Relaxed point defects in BeSiCs2Se2Te2 (C2)

Each is one defect in a periodic cell, named by the atoms that it adds and removes. Nearby atoms may have rearranged, and its site needn't be the most stable one. Unless it was free, the lattice is the bulk crystal's, which may come from another functional.

One Si vacancy (Be8Cs16Se16Si7Te16), relaxed in r2SCAN:
63
Lattice="0 13.06 0 7.1513 -6.53 11.3918 1.6168 26.1199 -22.5587" pbc="T T T"
Te 2.525 31.214 -18.867
Se 1.354 27.514 -17.158
Cs 3.202 24.34 -16.897
Be 3.171 32.647 -16.913
Se 1.514 20.806 -15.981
Se 5.619 27.35 -15.874
Te 3.842 31.242 -14.94
Cs 5.969 21.384 -14.417
Si 1.958 19.596 -14.094
Si 6.051 26.112 -14.01
Cs 2.215 27.953 -13.747
Te 4.194 24.663 -13.161
Se 2.384 20.861 -12.251
Se 6.48 27.335 -12.131
Be 8.389 19.728 -11.384
Cs 4.919 17.815 -11.224
Cs 8.708 24.031 -11.191
Cs 0.858 24.256 -11.234
Be 4.855 26.084 -11.204
Se 6.652 21.023 -11.06
Se 3.235 14.282 -10.232
Te 1.532 18.15 -9.327
Te 5.514 24.665 -9.222
Te 8.6 18.56 -9.124
Cs 3.563 21.393 -8.653
Si 3.66 13.048 -8.364
Te 7.492 21.013 -8.436
Cs 7.58 27.825 -8.342
Te 1.773 11.637 -7.529
Se 4.125 14.286 -6.507
Be 2.46 13.059 -5.566
Cs 2.439 17.623 -5.638
Cs 6.471 24.129 -5.479
Be 6.849 20.016 -4.968
Se 0.81 14.277 -4.655
Se 4.793 20.698 -4.724
Te 3.141 11.635 -3.622
Te 7.054 18.075 -3.53
Cs 1.23 8.273 -2.858
Si 1.223 13.016 -2.791
Si 5.124 19.506 -2.78
Cs 5.165 14.783 -2.63
Te 3.232 5.065 -1.945
Te 7.26 11.621 -1.808
Se 5.55 7.742 -0.96
Se 1.586 14.188 -0.874
Be 3.917 6.523 0.002
Cs 3.732 11.19 0.134
Be 7.949 13.069 0.1
Se 2.268 7.758 0.942
Se 6.325 14.286 1.087
Te 4.605 5.105 1.953
Si 2.739 6.539 2.814
Cs 2.668 1.721 2.948
Cs 6.768 8.272 2.894
Si 6.808 13.051 2.934
Te 4.934 11.62 3.777
Se 3.18 7.783 4.67
Se 7.294 1.198 4.802
Cs 5.518 4.595 5.65
Be 5.631 -0.006 5.753
Te 6.308 -1.428 7.688
Te 6.502 4.996 9.317
